Relaxed structures from a DFT study of B substituting for Si at the coincidence interface of Si-terminated CoSi2(111) with Ru(0001)

They can include metastable forms and reference structures, such as a clean host or a free molecule. Learned potentials proposed many of the starting structures, and made any amorphous part.

A slab (BCo35Ru52Si69), relaxed in r2SCAN with the first 34 atoms held:
157
Lattice="9.3964 3.255 0 -7.5171 6.51 0 0 0 34.78" pbc="T T F"
Ru 3.912 2.855 12.574
Ru 2.38 4.944 12.574
Ru 4.955 5.226 12.574
Ru -1.651 2.217 12.725
Ru 1.214 2.445 12.683
Ru 6.659 3.095 12.683
Ru -4.788 6.826 12.725
Ru 0.772 7.237 12.725
Ru 3.374 7.486 12.683
Ru -3.25 4.467 12.837
Ru -0.377 4.727 12.837
Ru -2.039 7.086 12.837
Ru 9.387 3.257 13.3
Si -0.111 2.362 14.631
Si -5.432 5.419 14.631
Si -1.889 5.427 14.641
Si -0.124 8.499 14.631
Si 3.792 1.951 14.658
Si 1.656 5.5 14.658
Si 5.798 5.575 14.658
Co 3.749 4.342 14.96
Co 1.771 1.116 15.12
Co 7.531 4.242 15.12
Co 1.944 7.668 15.12
Co -3.706 4.341 15.526
Co -0.04 4.396 15.526
Co -1.921 7.544 15.526
Si 1.897 3.27 16.08
Si 5.603 3.274 16.08
Si 9.387 3.257 16.092
Si 3.747 6.482 16.08
Si -1.857 3.215 16.226
Si -3.821 6.505 16.226
Si 0.011 6.56 16.226
Ru 1.298 0.908 6.505
Ru -3.038 2.942 6.517
Ru -0.306 3.17 6.52
Ru 2.449 3.412 6.503
Ru 5.206 3.676 6.503
Ru 7.95 3.931 6.504
Ru -4.63 5.183 6.52
Ru -1.886 5.424 6.523
Ru 0.841 5.671 6.517
Ru 3.6 5.933 6.504
Ru -3.462 7.665 6.517
Ru -0.722 7.922 6.518
Ru 2.006 8.181 6.504
Ru -1.592 2.255 8.539
Ru 1.123 2.482 8.517
Ru 3.912 2.736 8.513
Ru 6.674 2.993 8.517
Ru 9.388 3.256 8.533
Ru 2.28 5.003 8.514
Ru 5.059 5.282 8.514
Ru -4.779 6.754 8.539
Ru 0.709 7.266 8.538
Ru 3.455 7.546 8.518
Ru -3.184 4.533 8.562
Ru -0.466 4.749 8.562
Ru -2.012 6.995 8.561
Ru 2.43 3.393 10.542
Ru 5.231 3.674 10.542
Ru 3.588 5.96 10.542
Ru -3.04 2.961 10.634
Ru 0.824 5.664 10.634
Ru -3.447 7.659 10.634
Ru 1.266 0.893 10.66
Ru -0.296 3.168 10.681
Ru 7.978 3.916 10.661
Ru -4.642 5.178 10.681
Ru -1.888 5.428 10.722
Ru -0.728 7.937 10.681
Ru 2.003 8.217 10.66
Si 3.748 4.342 17.513
Si 1.842 1.095 17.561
Si 7.512 4.317 17.56
Si 1.887 7.616 17.568
Si -3.77 4.335 17.75
Si -0.012 4.343 17.752
Si -1.902 7.59 17.753
Co -0.01 0.008 18.376
Co 1.91 3.242 18.362
Co 5.619 3.3 18.361
Co 3.712 6.479 18.368
Co -1.883 3.209 18.471
Co -3.825 6.52 18.476
Co 0.02 6.535 18.471
Si 0.022 2.162 19.209
Si 3.762 2.189 19.17
Si -5.686 5.396 19.216
Si -1.897 5.422 19.215
Si 1.877 5.4 19.194
Si 5.6 5.428 19.191
Si -0.015 8.715 19.184
Si -0.014 0.023 20.708
Si 1.865 3.256 20.689
Si 5.633 3.254 20.687
Si 3.741 6.49 20.699
Si -1.884 3.249 20.753
Si -3.806 6.471 20.76
Si -0.003 6.503 20.753
Co 3.728 2.162 21.442
Co 0.004 2.205 21.539
Co -5.707 5.379 21.54
Co -1.887 5.412 21.508
Co 1.874 5.405 21.491
Co 5.63 5.419 21.483
Co 0 8.682 21.49
Si 1.863 1.06 22.23
Si -3.777 4.329 22.24
Si 3.772 4.314 22.214
Si 7.513 4.337 22.233
Si -1.915 7.602 22.159
Si -0.01 4.372 22.314
Si 1.83 7.557 22.32
Si 3.652 2.156 23.735
Si 1.986 5.341 23.723
Si 0.018 2.292 23.836
Si -5.723 5.329 23.844
Si 5.667 5.398 23.78
Si -1.875 5.468 23.805
Si -0.026 8.642 23.799
Co -1.987 7.663 24.417
Co 1.798 1.031 24.537
Co -3.757 4.313 24.535
Co 3.791 4.295 24.526
Co 7.588 4.354 24.534
Co 0.08 4.657 24.731
Co 1.628 7.326 24.738
B -0.371 6.699 25.012
Si 1.919 3.208 25.344
Si -1.837 3.272 25.318
Si 5.685 3.264 25.288
Si -3.785 6.498 25.266
Si 3.798 6.45 25.342
Si 1.862 9.66 25.331
Si -1.797 7.528 26.663
Si 1.954 1.003 26.845
Si -3.665 4.258 26.831
Si 3.877 4.255 26.838
Si 7.618 4.285 26.84
Co 0.169 6.386 26.915
Si 0.122 4.153 26.952
Si 2.085 7.539 26.955
Co -3.627 6.448 27.549
Co 5.753 3.137 27.566
Co -1.771 3.181 27.612
Co 1.998 3.153 27.642
Co 3.897 6.43 27.644
Co 1.979 9.663 27.617
Si -1.718 5.417 28.046
Si 0.074 8.512 28.058
Si 3.883 2.076 28.235
Si 1.994 5.337 28.151
Si 0.103 2.058 28.309
Si 5.756 5.301 28.27
Si -5.492 5.382 28.279

A slab (BCo35Ru52Si69), relaxed in r2SCAN with the first 34 atoms held:
157
Lattice="9.3964 3.255 0 -7.5171 6.51 0 0 0 34.78" pbc="T T F"
Ru 3.912 2.855 12.574
Ru 2.38 4.944 12.574
Ru 4.955 5.226 12.574
Ru -1.651 2.217 12.725
Ru 1.214 2.445 12.683
Ru 6.659 3.095 12.683
Ru -4.788 6.826 12.725
Ru 0.772 7.237 12.725
Ru 3.374 7.486 12.683
Ru -3.25 4.467 12.837
Ru -0.377 4.727 12.837
Ru -2.039 7.086 12.837
Ru 9.387 3.257 13.3
Si -0.111 2.362 14.631
Si -5.432 5.419 14.631
Si -1.889 5.427 14.641
Si -0.124 8.499 14.631
Si 3.792 1.951 14.658
Si 1.656 5.5 14.658
Si 5.798 5.575 14.658
Co 3.749 4.342 14.96
Co 1.771 1.116 15.12
Co 7.531 4.242 15.12
Co 1.944 7.668 15.12
Co -3.706 4.341 15.526
Co -0.04 4.396 15.526
Co -1.921 7.544 15.526
Si 1.897 3.27 16.08
Si 5.603 3.274 16.08
Si 9.387 3.257 16.092
Si 3.747 6.482 16.08
Si -1.857 3.215 16.226
Si -3.821 6.505 16.226
Si 0.011 6.56 16.226
Ru 1.298 0.908 6.505
Ru -3.038 2.942 6.517
Ru -0.306 3.17 6.52
Ru 2.449 3.412 6.503
Ru 5.206 3.676 6.503
Ru 7.95 3.931 6.504
Ru -4.63 5.183 6.52
Ru -1.886 5.424 6.522
Ru 0.841 5.671 6.517
Ru 3.6 5.933 6.503
Ru -3.463 7.665 6.517
Ru -0.721 7.922 6.518
Ru 2.006 8.181 6.504
Ru -1.592 2.255 8.539
Ru 1.123 2.482 8.517
Ru 3.912 2.736 8.513
Ru 6.674 2.993 8.517
Ru 9.388 3.256 8.533
Ru 2.28 5.003 8.514
Ru 5.059 5.282 8.514
Ru -4.779 6.754 8.539
Ru 0.709 7.266 8.538
Ru 3.455 7.546 8.518
Ru -3.184 4.534 8.562
Ru -0.466 4.749 8.562
Ru -2.012 6.995 8.561
Ru 2.43 3.394 10.542
Ru 5.231 3.674 10.542
Ru 3.588 5.96 10.542
Ru -3.04 2.961 10.634
Ru 0.824 5.664 10.634
Ru -3.447 7.659 10.634
Ru 1.266 0.893 10.66
Ru -0.296 3.168 10.681
Ru 7.978 3.916 10.661
Ru -4.642 5.178 10.681
Ru -1.888 5.429 10.722
Ru -0.728 7.937 10.682
Ru 2.003 8.217 10.661
Si 3.753 4.341 17.506
Si 1.85 1.091 17.564
Si 7.507 4.321 17.564
Si 1.885 7.607 17.562
Si -3.76 4.341 17.752
Si 0.001 4.342 17.753
Si -1.892 7.595 17.758
Co 1.929 3.234 18.366
Co 5.613 3.302 18.365
Co 9.378 3.251 18.36
Co 3.717 6.478 18.355
Co -1.878 3.218 18.476
Co -3.805 6.526 18.476
Co 0.024 6.534 18.476
Si 0.032 2.154 19.162
Si 3.774 2.184 19.229
Si -5.682 5.401 19.166
Si -1.888 5.429 19.247
Si 1.885 5.394 19.176
Si 5.602 5.433 19.186
Si -0.023 8.716 19.198
Si 1.906 3.235 20.697
Si 5.634 3.268 20.694
Si 3.745 6.514 20.685
Si 1.851 9.753 20.69
Si -1.884 3.286 20.762
Si -3.767 6.514 20.757
Si -0.018 6.51 20.758
Co 0.007 2.166 21.441
Co 3.799 2.157 21.549
Co -5.654 5.428 21.457
Co 1.872 5.413 21.457
Co 5.629 5.441 21.471
Co -0.039 8.674 21.512
Co -1.9 5.461 21.573
Si 1.871 1.084 22.224
Si -0.002 4.328 22.22
Si 3.759 4.348 22.2
Si 7.518 4.356 22.214
Si 1.873 7.59 22.217
Si -3.788 4.346 22.27
Si -1.877 7.595 22.39
Si 0.006 2.183 23.743
Si 1.888 5.404 23.736
Si 3.795 2.116 23.836
Si 5.642 5.443 23.756
Si -5.663 5.453 23.752
Si -0.004 8.66 23.794
Si -1.961 5.452 23.869
Co 1.88 1.12 24.526
Co 3.779 4.307 24.489
Co 7.55 4.345 24.512
Co -0.037 4.353 24.516
Co 1.888 7.582 24.518
Co -3.839 4.33 24.593
Co -1.877 7.585 24.987
Si 5.686 3.317 25.172
Si 0.052 6.476 25.209
Si -1.922 3.247 25.282
Si 1.848 3.32 25.256
Si 3.699 6.426 25.313
Si -7.489 6.514 25.291
Si -3.847 6.476 25.423
Si 1.79 1.332 26.774
Si 3.901 4.065 26.753
Si 7.566 4.264 26.815
Si -0.19 4.407 26.81
Si 1.812 7.564 26.773
Si -4.003 4.153 26.898
B -2.5 7.279 27.039
Co 5.74 2.707 27.325
Co -0.48 6.802 27.381
Co -2.008 3.192 27.557
Co 1.866 3.534 27.578
Co 3.477 6.085 27.645
Co -7.297 6.495 27.633
Co -4.257 6.372 27.673
Si -2.19 5.409 28.13
Si 3.682 2.067 28.234
Si -0.028 2.255 28.22
Si 5.604 5.154 28.193
Si 1.332 5.655 28.267
Si 0.214 8.765 28.272
Si 3.575 8.185 28.443

A slab (Co35Ru52Si70), relaxed in r2SCAN with the first 34 atoms held:
157
Lattice="9.3964 3.255 0 -7.5171 6.51 0 0 0 34.78" pbc="T T F"
Ru 3.912 2.855 12.574
Ru 2.38 4.944 12.574
Ru 4.955 5.226 12.574
Ru -1.651 2.217 12.725
Ru 1.214 2.445 12.683
Ru 6.659 3.095 12.683
Ru -4.788 6.826 12.725
Ru 0.772 7.237 12.725
Ru 3.374 7.486 12.683
Ru -3.25 4.467 12.837
Ru -0.377 4.727 12.837
Ru -2.039 7.086 12.837
Ru 9.387 3.257 13.3
Si -0.111 2.362 14.631
Si -5.432 5.419 14.631
Si -1.889 5.427 14.641
Si -0.124 8.499 14.631
Si 3.792 1.951 14.658
Si 1.656 5.5 14.658
Si 5.798 5.575 14.658
Co 3.749 4.342 14.96
Co 1.771 1.116 15.12
Co 7.531 4.242 15.12
Co 1.944 7.668 15.12
Co -3.706 4.341 15.526
Co -0.04 4.396 15.526
Co -1.921 7.544 15.526
Si 1.897 3.27 16.08
Si 5.603 3.274 16.08
Si 9.387 3.257 16.092
Si 3.747 6.482 16.08
Si -1.857 3.215 16.226
Si -3.821 6.505 16.226
Si 0.011 6.56 16.226
Ru 1.298 0.908 6.505
Ru -3.039 2.942 6.517
Ru -0.306 3.17 6.52
Ru 2.449 3.412 6.504
Ru 5.206 3.676 6.503
Ru 7.95 3.931 6.504
Ru -4.63 5.183 6.52
Ru -1.886 5.425 6.523
Ru 0.841 5.671 6.517
Ru 3.6 5.933 6.504
Ru -3.463 7.665 6.517
Ru -0.721 7.922 6.518
Ru 2.006 8.181 6.504
Ru -1.592 2.255 8.539
Ru 1.123 2.482 8.517
Ru 3.912 2.736 8.514
Ru 6.674 2.993 8.517
Ru 9.387 3.256 8.533
Ru 2.28 5.003 8.514
Ru 5.059 5.282 8.514
Ru -4.779 6.754 8.539
Ru 0.709 7.266 8.539
Ru 3.455 7.546 8.518
Ru -3.184 4.534 8.562
Ru -0.466 4.749 8.562
Ru -2.012 6.995 8.561
Ru 2.43 3.394 10.542
Ru 5.231 3.674 10.542
Ru 3.588 5.96 10.542
Ru -3.04 2.961 10.634
Ru 0.824 5.664 10.634
Ru -3.448 7.659 10.634
Ru 1.266 0.893 10.66
Ru -0.296 3.168 10.681
Ru 7.978 3.916 10.661
Ru -4.642 5.178 10.681
Ru -1.888 5.428 10.723
Ru -0.728 7.937 10.682
Ru 2.003 8.217 10.66
Si 3.75 4.343 17.514
Si 1.848 1.099 17.563
Si 7.511 4.319 17.561
Si 1.889 7.611 17.566
Si -3.767 4.338 17.753
Si -0.008 4.347 17.753
Si -1.894 7.596 17.753
Co 1.915 3.246 18.363
Co 5.618 3.303 18.364
Co 9.387 3.259 18.362
Co 3.715 6.478 18.369
Co -1.884 3.21 18.471
Co -3.812 6.529 18.47
Co 0.026 6.539 18.476
Si 0.027 2.159 19.182
Si 3.766 2.194 19.193
Si -5.679 5.402 19.184
Si -1.891 5.425 19.214
Si 1.88 5.4 19.204
Si 5.601 5.43 19.204
Si -0.017 8.72 19.183
Si 1.877 3.255 20.698
Si 5.634 3.266 20.698
Si 9.387 3.258 20.695
Si 3.744 6.507 20.706
Si -1.887 3.254 20.756
Si -3.773 6.507 20.755
Si -0.008 6.51 20.764
Co 0 2.173 21.478
Co 3.758 2.177 21.478
Co -5.66 5.419 21.483
Co -1.895 5.418 21.504
Co 1.874 5.416 21.498
Co 5.628 5.426 21.497
Co -0.008 8.691 21.481
Si 1.873 1.086 22.231
Si 3.755 4.339 22.239
Si -1.887 7.595 22.238
Si -3.782 4.334 22.265
Si -0.009 4.342 22.263
Si 7.519 4.342 22.256
Si 1.865 7.591 22.262
Si -0.003 2.213 23.785
Si 3.756 2.17 23.763
Si -5.669 5.445 23.782
Si -1.927 5.4 23.799
Si 1.901 5.428 23.792
Si 5.67 5.404 23.796
Si -0.015 8.656 23.781
Co 1.871 1.142 24.533
Co 3.807 4.312 24.538
Co -1.932 7.559 24.538
Co -3.813 4.306 24.578
Co 7.563 4.323 24.571
Co -0.016 4.39 24.578
Co 1.868 7.592 24.588
Si 5.709 3.206 25.303
Si -1.888 3.255 25.328
Si 1.876 3.34 25.304
Si -3.843 6.467 25.308
Si -7.466 6.518 25.353
Si 3.729 6.453 25.359
Si -0.045 6.551 25.364
Si 1.911 1.364 26.796
Si 3.983 4.165 26.8
Si -2.145 7.48 26.798
Si -3.852 4.228 26.887
Si 7.652 4.316 26.884
Si -0.056 4.468 26.889
Si 1.873 7.591 26.868
Co 5.843 3.02 27.622
Co -1.885 3.251 27.594
Co 1.973 3.548 27.624
Co -4.069 6.442 27.627
Co 3.631 6.2 27.677
Co -7.195 6.555 27.672
Co -0.21 6.764 27.683
Si 3.754 2.167 28.34
Si 0.076 2.298 28.26
Si 5.706 5.288 28.261
Si -2.038 5.426 28.265
Si -5.669 5.046 28.425
Si 1.562 5.63 28.427
Si 0.335 8.843 28.423
